Relaxed crystal structures

Cr2Fe3Ge2 (R3m), relaxed in r2SCAN:
{"group": "R3m", "cell": {"a": 4.092, "c": 19.328}, "sites": [["Ge", "3a", 0, 0, 0], ["Fe", "3a", 0, 0, 0.1259], ["Cr", "3a", 0, 0, 0.2664], ["Fe", "3a", 0, 0, 0.4062], ["Ge", "3a", 0, 0, 0.5412], ["Fe", "3a", 0, 0, 0.6948], ["Cr", "3a", 0, 0, 0.8283]]}
